Relaxed structures from a DFT study of an adlayer of atomic N on Si-terminated C49-TiSi2(021) (axes a < c < b)

They can include metastable forms and reference structures, such as a clean host or a free molecule. Learned potentials proposed many of the starting structures, and made any amorphous part.

A slab (N13Si60Ti30), relaxed in rev-vdW-DF2 with the first 50 atoms held:
103
Lattice="11.7086 0 0 -1.6479 11.592 0 0 0 22.5" pbc="T T F"
Si 1.822 2.099 6
Si 10.859 4.418 6
Si 8.188 6.736 6
Si 5.517 9.055 6
Si 2.845 11.373 6
Si 8.806 2.053 6.371
Si 6.135 4.371 6.371
Si 3.464 6.689 6.371
Si 0.793 9.008 6.371
Si 9.83 11.326 6.371
Ti 7.108 0.096 7.026
Ti 4.437 2.414 7.026
Ti 1.766 4.732 7.026
Ti -0.906 7.051 7.026
Ti 8.132 9.369 7.026
Ti 11.299 2.226 7.299
Ti 8.627 4.544 7.299
Ti 5.956 6.863 7.299
Ti 3.285 9.181 7.299
Ti 0.614 11.499 7.299
Si 9.6 0.269 7.954
Si 6.929 2.587 7.954
Si 4.258 4.906 7.954
Si 1.586 7.224 7.954
Si -1.085 9.543 7.954
Si 4.876 0.222 8.325
Si 2.205 2.541 8.325
Si -0.466 4.859 8.325
Si 8.571 7.177 8.325
Si 5.9 9.496 8.325
Si 0.732 0.844 9.162
Si 9.77 3.162 9.162
Si 7.098 5.481 9.162
Si 4.427 7.799 9.162
Si 1.756 10.117 9.162
Si 7.717 0.797 9.533
Si 5.045 3.115 9.533
Si 2.374 5.434 9.533
Si -0.297 7.752 9.533
Si 8.74 10.07 9.533
Ti 3.347 1.158 10.188
Ti 0.676 3.477 10.188
Ti 9.713 5.795 10.188
Ti 7.042 8.114 10.188
Ti 4.371 10.432 10.188
Ti 10.209 0.97 10.46
Ti 7.538 3.289 10.46
Ti 4.866 5.607 10.46
Ti 2.195 7.926 10.46
Ti -0.476 10.244 10.46
Si 0.491 5.972 11.094
Si 9.511 8.29 11.112
Si 6.879 10.585 11.112
Si 5.849 1.412 11.187
Si 3.145 3.697 11.159
Si 1.18 1.304 11.439
Si 2.159 10.601 11.421
Si 10.138 3.57 11.497
Si 4.806 8.256 11.489
Si 7.42 5.877 11.648
Si 0.731 8.937 12.341
Si 9.751 11.201 12.337
Si 8.608 1.875 12.382
Si 3.278 6.616 12.383
Si 6.062 4.116 12.611
Si 10.347 6.442 12.574
Si 1.249 4.192 12.675
Si 4.99 11.192 12.698
Si 3.98 1.975 12.775
Si 7.56 8.744 12.931
Ti 11.368 2.119 13.207
Ti 3.222 9.254 13.262
Ti 0.669 11.512 13.279
Ti 8.596 4.28 13.424
Ti 5.64 6.884 13.542
Ti 10.18 8.985 13.532
Ti 0.984 6.721 13.572
Ti 7.511 11.33 13.582
Ti 3.682 4.47 13.664
Si 4.907 0.324 14.345
N 8.661 8.143 14.305
Si 5.864 9.651 14.5
N 1.331 1.312 14.623
N 2.163 10.662 14.692
Si 0.212 0.039 14.816
Si -0.676 5.162 14.759
N 4.599 8.559 14.83
Si 0.999 9.424 14.813
Si 1.485 3.023 14.93
Si 8.25 6.604 14.875
Ti 6.423 2.8 14.978
N -0.556 10.155 15.049
N 10.342 0.713 15.076
N -0.411 3.376 15.133
Si 3.423 7.376 15.065
N 1.816 7.933 15.142
Si 9.851 2.362 15.194
N 8.287 2.944 15.17
N 9.376 5.414 15.157
N 4.042 5.827 15.281
N 6.648 6.466 15.338
N 5.727 1.223 15.489
Si 5.594 5.158 15.732

A slab (N13Si60Ti30), relaxed in rev-vdW-DF2 with the first 50 atoms held:
103
Lattice="11.7086 0 0 -1.6479 11.592 0 0 0 22.5" pbc="T T F"
Si 1.822 2.099 6
Si 10.859 4.418 6
Si 8.188 6.736 6
Si 5.517 9.055 6
Si 2.845 11.373 6
Si 8.806 2.053 6.371
Si 6.135 4.371 6.371
Si 3.464 6.689 6.371
Si 0.793 9.008 6.371
Si 9.83 11.326 6.371
Ti 7.108 0.096 7.026
Ti 4.437 2.414 7.026
Ti 1.766 4.732 7.026
Ti -0.906 7.051 7.026
Ti 8.132 9.369 7.026
Ti 11.299 2.226 7.299
Ti 8.627 4.544 7.299
Ti 5.956 6.863 7.299
Ti 3.285 9.181 7.299
Ti 0.614 11.499 7.299
Si 9.6 0.269 7.954
Si 6.929 2.587 7.954
Si 4.258 4.906 7.954
Si 1.586 7.224 7.954
Si -1.085 9.543 7.954
Si 4.876 0.222 8.325
Si 2.205 2.541 8.325
Si -0.466 4.859 8.325
Si 8.571 7.177 8.325
Si 5.9 9.496 8.325
Si 0.732 0.844 9.162
Si 9.77 3.162 9.162
Si 7.098 5.481 9.162
Si 4.427 7.799 9.162
Si 1.756 10.117 9.162
Si 7.717 0.797 9.533
Si 5.045 3.115 9.533
Si 2.374 5.434 9.533
Si -0.297 7.752 9.533
Si 8.74 10.07 9.533
Ti 3.347 1.158 10.188
Ti 0.676 3.477 10.188
Ti 9.713 5.795 10.188
Ti 7.042 8.114 10.188
Ti 4.371 10.432 10.188
Ti 10.209 0.97 10.46
Ti 7.538 3.289 10.46
Ti 4.866 5.607 10.46
Ti 2.195 7.926 10.46
Ti -0.476 10.244 10.46
Si 5.836 1.368 11.13
Si 0.503 5.951 11.095
Si 6.87 10.602 11.106
Si 3.188 3.637 11.22
Si 9.47 8.314 11.183
Si 1.136 1.299 11.446
Si 10.193 3.587 11.466
Si 7.484 5.977 11.538
Si 4.813 8.246 11.5
Si 2.143 10.579 11.468
Si 9.709 11.248 12.313
Si 8.728 1.881 12.39
Si 6.053 4.295 12.352
Si 3.397 6.475 12.36
Si 0.698 8.91 12.358
Si 3.924 1.761 12.731
Si 1.253 4.18 12.724
Si 10.45 6.645 12.7
Si 5.022 11.202 12.65
Ti 8.549 4.311 13.143
Si 7.485 8.754 13.097
Ti 11.367 2.183 13.334
Ti 0.533 11.478 13.312
Ti 5.748 6.791 13.421
Ti 3.263 9.241 13.369
Ti 1.255 6.704 13.567
Ti 10.099 9.203 13.633
Ti 7.521 11.277 13.591
Ti 6.387 2.173 13.682
Ti 4.043 4.166 13.871
N 9.588 5.802 14.14
N 3.671 6.095 14.188
Si 2.148 2.528 14.419
Si 8.179 6.775 14.535
N 4.778 8.395 14.635
N 8.645 8.403 14.583
Si 5.39 0.024 14.727
N 1.118 1.207 14.69
Si -0.5 5.115 14.685
Si 5.54 9.966 14.749
N 2.176 10.877 14.71
N 2.007 8.099 14.946
Si 10.026 11.537 14.894
N 10.116 0.865 15.034
N 7.968 3.183 15.047
Si 1.141 9.571 14.988
Si 9.525 2.489 15.055
N 5.303 3.414 15.094
N 10.887 3.478 15.054
N -0.467 10.162 15.06
Si 6.701 4.316 15.257
N 6.902 5.983 15.315
Si 3.599 7.352 15.491

A slab (N15Si60Ti30), relaxed in rev-vdW-DF2 with the first 50 atoms held:
105
Lattice="11.7086 0 0 -1.6479 11.592 0 0 0 22.5" pbc="T T F"
Si 1.822 2.099 6
Si 10.859 4.418 6
Si 8.188 6.736 6
Si 5.517 9.055 6
Si 2.845 11.373 6
Si 8.806 2.053 6.371
Si 6.135 4.371 6.371
Si 3.464 6.689 6.371
Si 0.793 9.008 6.371
Si 9.83 11.326 6.371
Ti 7.108 0.096 7.026
Ti 4.437 2.414 7.026
Ti 1.766 4.732 7.026
Ti -0.906 7.051 7.026
Ti 8.132 9.369 7.026
Ti 11.299 2.226 7.299
Ti 8.627 4.544 7.299
Ti 5.956 6.863 7.299
Ti 3.285 9.181 7.299
Ti 0.614 11.499 7.299
Si 9.6 0.269 7.954
Si 6.929 2.587 7.954
Si 4.258 4.906 7.954
Si 1.586 7.224 7.954
Si -1.085 9.543 7.954
Si 4.876 0.222 8.325
Si 2.205 2.541 8.325
Si -0.466 4.859 8.325
Si 8.571 7.177 8.325
Si 5.9 9.496 8.325
Si 0.732 0.844 9.162
Si 9.77 3.162 9.162
Si 7.098 5.481 9.162
Si 4.427 7.799 9.162
Si 1.756 10.117 9.162
Si 7.717 0.797 9.533
Si 5.045 3.115 9.533
Si 2.374 5.434 9.533
Si -0.297 7.752 9.533
Si 8.74 10.07 9.533
Ti 3.347 1.158 10.188
Ti 0.676 3.477 10.188
Ti 9.713 5.795 10.188
Ti 7.042 8.114 10.188
Ti 4.371 10.432 10.188
Ti 10.209 0.97 10.46
Ti 7.538 3.289 10.46
Ti 4.866 5.607 10.46
Ti 2.195 7.926 10.46
Ti -0.476 10.244 10.46
Si 0.494 5.961 11.1
Si 9.482 8.296 11.118
Si 6.899 10.579 11.126
Si 5.877 1.385 11.214
Si 3.168 3.711 11.184
Si 1.143 1.308 11.42
Si 2.132 10.595 11.418
Si 10.122 3.556 11.503
Si 4.801 8.273 11.531
Si 7.42 5.878 11.625
Si 0.692 8.911 12.31
Si 9.716 11.215 12.344
Si 8.58 1.867 12.437
Si 3.301 6.62 12.426
Si 6.095 4.128 12.565
Si 10.352 6.43 12.571
Si 5.011 11.07 12.606
Si 1.303 4.201 12.714
Si 4.001 1.938 12.77
Si 7.539 8.711 12.93
Ti 11.393 2.16 13.24
Ti 0.555 11.506 13.225
Ti 3.15 9.285 13.282
Ti 8.593 4.268 13.434
Ti 5.662 6.797 13.509
Ti 10.165 8.977 13.53
Ti 0.995 6.734 13.591
Ti 3.852 4.408 13.796
Ti 7.434 11.198 13.78
Si 4.76 0.23 14.206
N 8.656 8.082 14.255
N 1.367 1.34 14.618
N 1.953 10.689 14.649
Si 0.206 0.105 14.839
Si -0.655 5.172 14.757
Si 0.854 9.405 14.788
Ti 6.512 2.418 14.9
Si 8.272 6.565 14.871
N 10.4 0.86 14.973
Si 1.501 3.049 14.97
N 1.758 7.963 15.124
N 4.363 9.064 15.149
N -0.681 10.167 15.061
Si 9.841 2.451 15.177
N -0.381 3.421 15.171
N 9.396 5.381 15.176
N 4.048 6.113 15.24
Si 3.443 7.688 15.235
Si 5.19 10.554 15.183
N 8.232 2.917 15.303
N 5.997 0.5 15.384
N 6.681 6.414 15.351
N 6.827 10.539 15.357
N 5.226 3.697 15.482
Si 5.472 5.325 15.751

A slab (N15Si60Ti30), relaxed in rev-vdW-DF2 with the first 50 atoms held:
105
Lattice="11.7086 0 0 -1.6479 11.592 0 0 0 22.5" pbc="T T F"
Si 1.822 2.099 6
Si 10.859 4.418 6
Si 8.188 6.736 6
Si 5.517 9.055 6
Si 2.845 11.373 6
Si 8.806 2.053 6.371
Si 6.135 4.371 6.371
Si 3.464 6.689 6.371
Si 0.793 9.008 6.371
Si 9.83 11.326 6.371
Ti 7.108 0.096 7.026
Ti 4.437 2.414 7.026
Ti 1.766 4.732 7.026
Ti -0.906 7.051 7.026
Ti 8.132 9.369 7.026
Ti 11.299 2.226 7.299
Ti 8.627 4.544 7.299
Ti 5.956 6.863 7.299
Ti 3.285 9.181 7.299
Ti 0.614 11.499 7.299
Si 9.6 0.269 7.954
Si 6.929 2.587 7.954
Si 4.258 4.906 7.954
Si 1.586 7.224 7.954
Si -1.085 9.543 7.954
Si 4.876 0.222 8.325
Si 2.205 2.541 8.325
Si -0.466 4.859 8.325
Si 8.571 7.177 8.325
Si 5.9 9.496 8.325
Si 0.732 0.844 9.162
Si 9.77 3.162 9.162
Si 7.098 5.481 9.162
Si 4.427 7.799 9.162
Si 1.756 10.117 9.162
Si 7.717 0.797 9.533
Si 5.045 3.115 9.533
Si 2.374 5.434 9.533
Si -0.297 7.752 9.533
Si 8.74 10.07 9.533
Ti 3.347 1.158 10.188
Ti 0.676 3.477 10.188
Ti 9.713 5.795 10.188
Ti 7.042 8.114 10.188
Ti 4.371 10.432 10.188
Ti 10.209 0.97 10.46
Ti 7.538 3.289 10.46
Ti 4.866 5.607 10.46
Ti 2.195 7.926 10.46
Ti -0.476 10.244 10.46
Si 9.492 8.261 11.126
Si 6.895 10.574 11.077
Si 5.85 1.417 11.192
Si 3.154 3.716 11.189
Si 0.485 5.97 11.165
Si 1.155 1.313 11.417
Si 2.132 10.586 11.432
Si 10.132 3.58 11.498
Si 4.78 8.258 11.511
Si 7.408 5.899 11.67
Si 0.666 8.916 12.33
Si 9.736 11.195 12.323
Si 8.613 1.876 12.385
Si 3.289 6.624 12.402
Si 6.065 4.104 12.547
Si 5.036 11.131 12.545
Si 10.296 6.344 12.649
Si 1.284 4.136 12.704
Si 4.021 1.97 12.795
Si 7.518 8.794 12.969
Ti 11.349 2.11 13.201
Ti 0.575 11.555 13.238
Ti 3.159 9.249 13.325
Ti 8.564 4.253 13.427
Ti 10.118 8.963 13.542
Ti 7.472 11.297 13.562
Ti 3.76 4.492 13.798
Ti 0.97 6.646 13.8
Ti 5.363 7.302 13.838
Si 4.858 0.238 14.201
N 8.606 8.08 14.284
N 1.236 1.318 14.627
N 1.968 10.849 14.744
Si 0.14 0.029 14.826
Si 0.916 9.528 14.777
Ti 6.376 2.456 14.869
Si 8.162 6.547 14.852
N 1.954 8.176 14.87
N 4.59 8.915 14.871
Si 5.416 10.533 14.929
Si 1.363 3.023 15.035
Si 10.793 5.027 15.003
N 10.257 0.621 15.104
Si 9.713 2.246 15.135
N -0.684 10.125 15.064
N 8.149 2.822 15.203
N 11.13 3.288 15.163
N 3.99 6.247 15.211
N 6.154 0.484 15.324
N 9.181 5.333 15.341
N 0.449 5.892 15.371
N 6.579 6.515 15.393
N 5.142 3.774 15.496
Si 5.377 5.404 15.739
Si 3.42 7.836 15.81

A slab (N15Si60Ti30), relaxed in rev-vdW-DF2 with the first 50 atoms held:
105
Lattice="11.7086 0 0 -1.6479 11.592 0 0 0 22.5" pbc="T T F"
Si 1.822 2.099 6
Si 10.859 4.418 6
Si 8.188 6.736 6
Si 5.517 9.055 6
Si 2.845 11.373 6
Si 8.806 2.053 6.371
Si 6.135 4.371 6.371
Si 3.464 6.689 6.371
Si 0.793 9.008 6.371
Si 9.83 11.326 6.371
Ti 7.108 0.096 7.026
Ti 4.437 2.414 7.026
Ti 1.766 4.732 7.026
Ti -0.906 7.051 7.026
Ti 8.132 9.369 7.026
Ti 11.299 2.226 7.299
Ti 8.627 4.544 7.299
Ti 5.956 6.863 7.299
Ti 3.285 9.181 7.299
Ti 0.614 11.499 7.299
Si 9.6 0.269 7.954
Si 6.929 2.587 7.954
Si 4.258 4.906 7.954
Si 1.586 7.224 7.954
Si -1.085 9.543 7.954
Si 4.876 0.222 8.325
Si 2.205 2.541 8.325
Si -0.466 4.859 8.325
Si 8.571 7.177 8.325
Si 5.9 9.496 8.325
Si 0.732 0.844 9.162
Si 9.77 3.162 9.162
Si 7.098 5.481 9.162
Si 4.427 7.799 9.162
Si 1.756 10.117 9.162
Si 7.717 0.797 9.533
Si 5.045 3.115 9.533
Si 2.374 5.434 9.533
Si -0.297 7.752 9.533
Si 8.74 10.07 9.533
Ti 3.347 1.158 10.188
Ti 0.676 3.477 10.188
Ti 9.713 5.795 10.188
Ti 7.042 8.114 10.188
Ti 4.371 10.432 10.188
Ti 10.209 0.97 10.46
Ti 7.538 3.289 10.46
Ti 4.866 5.607 10.46
Ti 2.195 7.926 10.46
Ti -0.476 10.244 10.46
Si 0.454 5.972 11.124
Si 6.901 10.584 11.106
Si 5.873 1.42 11.197
Si 3.156 3.722 11.173
Si 9.479 8.272 11.154
Si 1.153 1.291 11.419
Si 2.144 10.599 11.423
Si 7.412 5.815 11.512
Si 4.791 8.245 11.526
Si 10.116 3.636 11.555
Si 0.721 8.917 12.337
Si 9.735 11.193 12.344
Si 3.309 6.524 12.42
Si 8.615 1.963 12.469
Si 6.017 4.034 12.484
Si 5.035 11.127 12.57
Si 1.294 4.212 12.689
Si 10.222 6.403 12.675
Si 4.092 1.994 12.803
Si 7.466 8.786 13.002
Ti 11.361 2.12 13.184
Ti 3.224 9.321 13.295
Ti 0.589 11.514 13.265
Ti 5.761 6.652 13.352
Ti 8.474 4.482 13.58
Ti 1.049 6.72 13.608
Ti 10.167 8.999 13.567
Ti 7.473 11.325 13.588
Si 4.891 0.267 14.243
N 8.56 8.425 14.458
Ti 3.956 4.337 14.551
N 1.325 1.306 14.668
N 7.132 5.976 14.717
N 2.048 10.752 14.67
Si 0.184 0.045 14.821
Si 8.653 6.742 14.761
Si 1 9.414 14.79
Si 1.311 2.99 14.919
Si -0.566 5.205 14.899
N 10.322 0.752 15.042
Ti 6.586 2.483 14.982
N 1.985 7.975 15.038
N -0.57 10.16 15.028
Si 5.448 10.604 15.021
Si 9.839 2.407 15.144
Si 3.704 7.711 15.144
N 4.516 9.164 15.116
N -0.41 3.397 15.212
N 4.539 6.23 15.192
N 8.312 3.048 15.327
N 6.185 0.552 15.362
N 9.641 5.627 15.542
N 2.538 3.883 15.562
N 5.474 3.826 15.665
Si 5.995 5.48 16.015

A slab (N15Si60Ti30), relaxed in rev-vdW-DF2 with the first 50 atoms held:
105
Lattice="11.7086 0 0 -1.6479 11.592 0 0 0 22.5" pbc="T T F"
Si 1.822 2.099 6
Si 10.859 4.418 6
Si 8.188 6.736 6
Si 5.517 9.055 6
Si 2.845 11.373 6
Si 8.806 2.053 6.371
Si 6.135 4.371 6.371
Si 3.464 6.689 6.371
Si 0.793 9.008 6.371
Si 9.83 11.326 6.371
Ti 7.108 0.096 7.026
Ti 4.437 2.414 7.026
Ti 1.766 4.732 7.026
Ti -0.906 7.051 7.026
Ti 8.132 9.369 7.026
Ti 11.299 2.226 7.299
Ti 8.627 4.544 7.299
Ti 5.956 6.863 7.299
Ti 3.285 9.181 7.299
Ti 0.614 11.499 7.299
Si 9.6 0.269 7.954
Si 6.929 2.587 7.954
Si 4.258 4.906 7.954
Si 1.586 7.224 7.954
Si -1.085 9.543 7.954
Si 4.876 0.222 8.325
Si 2.205 2.541 8.325
Si -0.466 4.859 8.325
Si 8.571 7.177 8.325
Si 5.9 9.496 8.325
Si 0.732 0.844 9.162
Si 9.77 3.162 9.162
Si 7.098 5.481 9.162
Si 4.427 7.799 9.162
Si 1.756 10.117 9.162
Si 7.717 0.797 9.533
Si 5.045 3.115 9.533
Si 2.374 5.434 9.533
Si -0.297 7.752 9.533
Si 8.74 10.07 9.533
Ti 3.347 1.158 10.188
Ti 0.676 3.477 10.188
Ti 9.713 5.795 10.188
Ti 7.042 8.114 10.188
Ti 4.371 10.432 10.188
Ti 10.209 0.97 10.46
Ti 7.538 3.289 10.46
Ti 4.866 5.607 10.46
Ti 2.195 7.926 10.46
Ti -0.476 10.244 10.46
Si 5.833 1.404 11.06
Si 0.472 5.976 11.108
Si 9.514 8.285 11.121
Si 6.876 10.566 11.118
Si 3.183 3.672 11.217
Si 1.142 1.293 11.447
Si 2.118 10.594 11.411
Si 10.174 3.61 11.481
Si 4.79 8.229 11.475
Si 7.466 5.905 11.654
Si 0.731 8.9 12.311
Si 8.585 1.952 12.384
Si 3.254 6.584 12.436
Si 9.746 11.179 12.377
Si 6.191 4.16 12.537
Si 10.331 6.361 12.628
Si 1.27 4.219 12.746
Si 4.945 11.154 12.68
Si 4.081 1.757 12.789
Si 7.54 8.722 12.953
Ti 3.255 9.271 13.19
Ti 11.314 2.124 13.266
Ti 0.603 11.463 13.277
N 7.498 0.947 13.368
Ti 8.833 4.234 13.588
Ti 0.971 6.759 13.634
Ti 5.58 6.961 13.561
Ti 10.204 8.918 13.556
Ti 7.475 11.324 13.605
Ti 3.998 4.301 13.823
Si 2.247 2.57 14.266
N 8.633 8.096 14.29
Si 4.834 0.086 14.481
Si 5.793 9.602 14.462
N 10.793 3.464 14.739
N 1.989 10.511 14.662
N 1.323 1.265 14.786
Ti 6.477 2.253 14.839
Si 0.187 0.022 14.875
Si 10.945 5.229 14.864
N 4.486 8.584 14.866
Si 0.847 9.272 14.887
Si 8.212 6.635 15.025
N 10.322 0.716 15.106
Si 3.276 7.444 15.093
N -0.676 10.095 15.11
N 3.95 5.914 15.234
N 8.171 2.898 15.33
N 5.245 3.701 15.346
Si 9.712 2.314 15.39
N 9.333 5.506 15.43
N 6.594 6.481 15.408
N 1.644 7.815 15.381
N 5.772 0.772 15.659
Si 5.451 5.299 15.768

A slab (N16Si60Ti30), relaxed in rev-vdW-DF2 with the first 50 atoms held:
106
Lattice="11.7086 0 0 -1.6479 11.592 0 0 0 22.5" pbc="T T F"
Si 1.822 2.099 6
Si 10.859 4.418 6
Si 8.188 6.736 6
Si 5.517 9.055 6
Si 2.845 11.373 6
Si 8.806 2.053 6.371
Si 6.135 4.371 6.371
Si 3.464 6.689 6.371
Si 0.793 9.008 6.371
Si 9.83 11.326 6.371
Ti 7.108 0.096 7.026
Ti 4.437 2.414 7.026
Ti 1.766 4.732 7.026
Ti -0.906 7.051 7.026
Ti 8.132 9.369 7.026
Ti 11.299 2.226 7.299
Ti 8.627 4.544 7.299
Ti 5.956 6.863 7.299
Ti 3.285 9.181 7.299
Ti 0.614 11.499 7.299
Si 9.6 0.269 7.954
Si 6.929 2.587 7.954
Si 4.258 4.906 7.954
Si 1.586 7.224 7.954
Si -1.085 9.543 7.954
Si 4.876 0.222 8.325
Si 2.205 2.541 8.325
Si -0.466 4.859 8.325
Si 8.571 7.177 8.325
Si 5.9 9.496 8.325
Si 0.732 0.844 9.162
Si 9.77 3.162 9.162
Si 7.098 5.481 9.162
Si 4.427 7.799 9.162
Si 1.756 10.117 9.162
Si 7.717 0.797 9.533
Si 5.045 3.115 9.533
Si 2.374 5.434 9.533
Si -0.297 7.752 9.533
Si 8.74 10.07 9.533
Ti 3.347 1.158 10.188
Ti 0.676 3.477 10.188
Ti 9.713 5.795 10.188
Ti 7.042 8.114 10.188
Ti 4.371 10.432 10.188
Ti 10.209 0.97 10.46
Ti 7.538 3.289 10.46
Ti 4.866 5.607 10.46
Ti 2.195 7.926 10.46
Ti -0.476 10.244 10.46
Si 0.507 5.965 11.096
Si 9.497 8.289 11.11
Si 6.912 10.546 11.123
Si 5.883 1.401 11.229
Si 3.145 3.71 11.196
Si 1.155 1.314 11.444
Si 2.149 10.61 11.416
Si 10.13 3.548 11.492
Si 4.825 8.289 11.52
Si 7.399 5.916 11.569
Si 0.74 8.913 12.335
Si 9.764 11.185 12.309
Si 8.438 1.825 12.442
Si 3.319 6.669 12.453
Si 1.197 4.124 12.646
Si 6.029 4.217 12.592
Si 10.385 6.44 12.557
Si 5.057 11.089 12.608
Si 4.152 2.011 12.883
Si 7.616 8.641 12.976
Ti 11.246 2.071 13.249
Ti 0.622 11.518 13.247
Ti 8.594 4.372 13.27
Ti 3.2 9.324 13.279
Ti 5.746 6.839 13.476
Ti 10.202 8.989 13.518
Ti 0.993 6.666 13.606
Ti 7.514 11.123 13.746
Ti 3.481 4.425 13.954
N 8.464 2.558 14.184
Si 4.849 0.262 14.279
N 8.811 8 14.276
N 1.377 1.241 14.678
Si 10.975 5.066 14.732
N 2.027 10.719 14.685
N 10.433 0.804 14.842
Si 0.963 9.414 14.826
Si -1.43 11.588 14.827
Ti 6.52 2.426 14.882
Si 1.27 2.925 14.91
Si 8.274 6.537 14.891
N -0.462 3.318 15.111
N 9.26 5.199 15.086
Si 3.504 7.611 15.111
N 1.802 7.927 15.12
N 4.393 9.026 15.115
N -0.61 10.087 15.081
N 4.207 6.062 15.176
Si 5.258 10.493 15.203
N 6.899 10.438 15.31
N 6.13 0.468 15.424
N 2.57 3.813 15.406
N 6.707 6.596 15.429
Si 9.701 2.263 15.607
Si 5.651 5.341 15.727
N 5.876 3.725 15.96

A slab (N16Si60Ti30), relaxed in rev-vdW-DF2 with the first 50 atoms held:
106
Lattice="11.7086 0 0 -1.6479 11.592 0 0 0 22.5" pbc="T T F"
Si 1.822 2.099 6
Si 10.859 4.418 6
Si 8.188 6.736 6
Si 5.517 9.055 6
Si 2.845 11.373 6
Si 8.806 2.053 6.371
Si 6.135 4.371 6.371
Si 3.464 6.689 6.371
Si 0.793 9.008 6.371
Si 9.83 11.326 6.371
Ti 7.108 0.096 7.026
Ti 4.437 2.414 7.026
Ti 1.766 4.732 7.026
Ti -0.906 7.051 7.026
Ti 8.132 9.369 7.026
Ti 11.299 2.226 7.299
Ti 8.627 4.544 7.299
Ti 5.956 6.863 7.299
Ti 3.285 9.181 7.299
Ti 0.614 11.499 7.299
Si 9.6 0.269 7.954
Si 6.929 2.587 7.954
Si 4.258 4.906 7.954
Si 1.586 7.224 7.954
Si -1.085 9.543 7.954
Si 4.876 0.222 8.325
Si 2.205 2.541 8.325
Si -0.466 4.859 8.325
Si 8.571 7.177 8.325
Si 5.9 9.496 8.325
Si 0.732 0.844 9.162
Si 9.77 3.162 9.162
Si 7.098 5.481 9.162
Si 4.427 7.799 9.162
Si 1.756 10.117 9.162
Si 7.717 0.797 9.533
Si 5.045 3.115 9.533
Si 2.374 5.434 9.533
Si -0.297 7.752 9.533
Si 8.74 10.07 9.533
Ti 3.347 1.158 10.188
Ti 0.676 3.477 10.188
Ti 9.713 5.795 10.188
Ti 7.042 8.114 10.188
Ti 4.371 10.432 10.188
Ti 10.209 0.97 10.46
Ti 7.538 3.289 10.46
Ti 4.866 5.607 10.46
Ti 2.195 7.926 10.46
Ti -0.476 10.244 10.46
Si 0.483 5.964 11.099
Si 9.489 8.283 11.1
Si 6.894 10.575 11.133
Si 5.884 1.388 11.204
Si 3.159 3.722 11.182
Si 1.137 1.301 11.411
Si 2.148 10.608 11.425
Si 10.109 3.577 11.511
Si 7.418 5.859 11.603
Si 4.79 8.248 11.555
Si 0.721 8.918 12.315
Si 9.704 11.202 12.327
Si 8.564 1.879 12.434
Si 3.301 6.552 12.445
Si 6.059 4.112 12.558
Si 10.339 6.421 12.581
Si 4.996 11.089 12.617
Si 1.272 4.193 12.698
Si 4.098 2.008 12.783
Si 7.488 8.69 12.935
Ti 11.324 2.115 13.182
Ti 0.562 11.527 13.224
Ti 3.164 9.315 13.307
Ti 8.548 4.3 13.458
Ti 5.702 6.691 13.516
Ti 10.191 9.009 13.495
Ti 1.004 6.717 13.602
Ti 7.406 11.183 13.783
Si 4.777 0.28 14.224
N 8.684 8.139 14.213
Ti 3.82 4.334 14.543
N 1.322 1.29 14.637
N 1.949 10.752 14.651
Si 0.155 0.045 14.79
Si -0.649 5.198 14.81
Si 0.893 9.439 14.801
N 10.369 0.854 14.931
Si 1.265 2.966 14.929
Si 8.349 6.633 14.872
Ti 6.461 2.524 14.993
Si 9.794 2.436 15.15
N 1.784 7.983 15.102
N -0.671 10.138 15.057
N -0.446 3.413 15.205
N 9.422 5.426 15.233
N 6.75 6.45 15.231
N 4.285 9.179 15.241
N 8.225 2.988 15.268
N 4.209 6.21 15.289
Si 3.482 7.734 15.253
Si 5.164 10.622 15.275
N 5.984 0.573 15.424
N 6.803 10.576 15.381
N 2.486 3.82 15.622
N 5.386 3.893 15.686
Si 5.622 5.56 16.207
